Relaxed structures: MnIr3Al2

Hydrostatic pressure was applied to MnIr3Al2. The atoms and the lattice relaxed at each pressure.

MnIr3Al2 (P-3m1), spin-polarized, relaxed in LDA (GPAW):
{"group": "P-3m1", "cell": {"a": 4.202, "c": 5.15}, "sites": [["Al", "2d", "1/3", "2/3", 0.6722], ["Ir", "1b", 0, 0, 0.5], ["Ir", "2d", "1/3", "2/3", 0.1699], ["Mn", "1a", 0, 0, 0]]}

MnIr3Al2 (P-3m1), spin-polarized, relaxed in mBEEF (VASP):
{"group": "P-3m1", "cell": {"a": 4.21, "c": 5.162}, "sites": [["Al", "2d", "1/3", "2/3", 0.6719], ["Ir", "1b", 0, 0, 0.5], ["Ir", "2d", "1/3", "2/3", 0.173], ["Mn", "1a", 0, 0, 0]]}

MnIr3Al2 (P-3m1), at 5 GPa, spin-polarized, relaxed in PBEsol (VASP):
{"group": "P-3m1", "cell": {"a": 4.206, "c": 5.155}, "sites": [["Al", "2d", "1/3", "2/3", 0.672], ["Ir", "1b", 0, 0, 0.5], ["Ir", "2d", "1/3", "2/3", 0.1705], ["Mn", "1a", 0, 0, 0]]}

MnIr3Al2 (P-3m1), at 5 GPa, spin-polarized, relaxed in r2SCAN (GPAW):
{"group": "P-3m1", "cell": {"a": 4.232, "c": 5.195}, "sites": [["Al", "2d", "1/3", "2/3", 0.6718], ["Ir", "1b", 0, 0, 0.5], ["Ir", "2d", "1/3", "2/3", 0.1729], ["Mn", "1a", 0, 0, 0]]}

MnIr3Al2 (P-3m1), at 10 GPa, spin-polarized, relaxed in PBEsol (VASP):
{"group": "P-3m1", "cell": {"a": 4.182, "c": 5.125}, "sites": [["Al", "2d", "1/3", "2/3", 0.6718], ["Ir", "1b", 0, 0, 0.5], ["Ir", "2d", "1/3", "2/3", 0.1704], ["Mn", "1a", 0, 0, 0]]}

MnIr3Al2 (P-3m1), at 10 GPa, spin-polarized, relaxed in r2SCAN (GPAW):
{"group": "P-3m1", "cell": {"a": 4.206, "c": 5.162}, "sites": [["Al", "2d", "1/3", "2/3", 0.6716], ["Ir", "1b", 0, 0, 0.5], ["Ir", "2d", "1/3", "2/3", 0.1725], ["Mn", "1a", 0, 0, 0]]}

MnIr3Al2 (P-3m1), at 15 GPa, spin-polarized, relaxed in PBEsol (VASP):
{"group": "P-3m1", "cell": {"a": 4.16, "c": 5.097}, "sites": [["Al", "2d", "1/3", "2/3", 0.6716], ["Ir", "1b", 0, 0, 0.5], ["Ir", "2d", "1/3", "2/3", 0.1704], ["Mn", "1a", 0, 0, 0]]}

MnIr3Al2 (P-3m1), at 15 GPa, spin-polarized, relaxed in r2SCAN (GPAW):
{"group": "P-3m1", "cell": {"a": 4.183, "c": 5.131}, "sites": [["Al", "2d", "1/3", "2/3", 0.6713], ["Ir", "1b", 0, 0, 0.5], ["Ir", "2d", "1/3", "2/3", 0.1722], ["Mn", "1a", 0, 0, 0]]}

MnIr3Al2 (P-3m1), at 20 GPa, spin-polarized, relaxed in PBEsol (VASP):
{"group": "P-3m1", "cell": {"a": 4.139, "c": 5.071}, "sites": [["Al", "2d", "1/3", "2/3", 0.6715], ["Ir", "1b", 0, 0, 0.5], ["Ir", "2d", "1/3", "2/3", 0.1703], ["Mn", "1a", 0, 0, 0]]}

MnIr3Al2 (P-3m1), at 20 GPa, spin-polarized, relaxed in LDA (GPAW):
{"group": "P-3m1", "cell": {"a": 4.113, "c": 5.04}, "sites": [["Al", "2d", "1/3", "2/3", 0.6714], ["Ir", "1b", 0, 0, 0.5], ["Ir", "2d", "1/3", "2/3", 0.1698], ["Mn", "1a", 0, 0, 0]]}

MnIr3Al2 (P-3m1), at 20 GPa, spin-polarized, relaxed in mBEEF (VASP):
{"group": "P-3m1", "cell": {"a": 4.117, "c": 5.049}, "sites": [["Al", "2d", "1/3", "2/3", 0.671], ["Ir", "1b", 0, 0, 0.5], ["Ir", "2d", "1/3", "2/3", 0.1714], ["Mn", "1a", 0, 0, 0]]}

MnIr3Al2 (P-3m1), at 20 GPa, spin-polarized, relaxed in r2SCAN (GPAW):
{"group": "P-3m1", "cell": {"a": 4.161, "c": 5.103}, "sites": [["Al", "2d", "1/3", "2/3", 0.6711], ["Ir", "1b", 0, 0, 0.5], ["Ir", "2d", "1/3", "2/3", 0.172], ["Mn", "1a", 0, 0, 0]]}
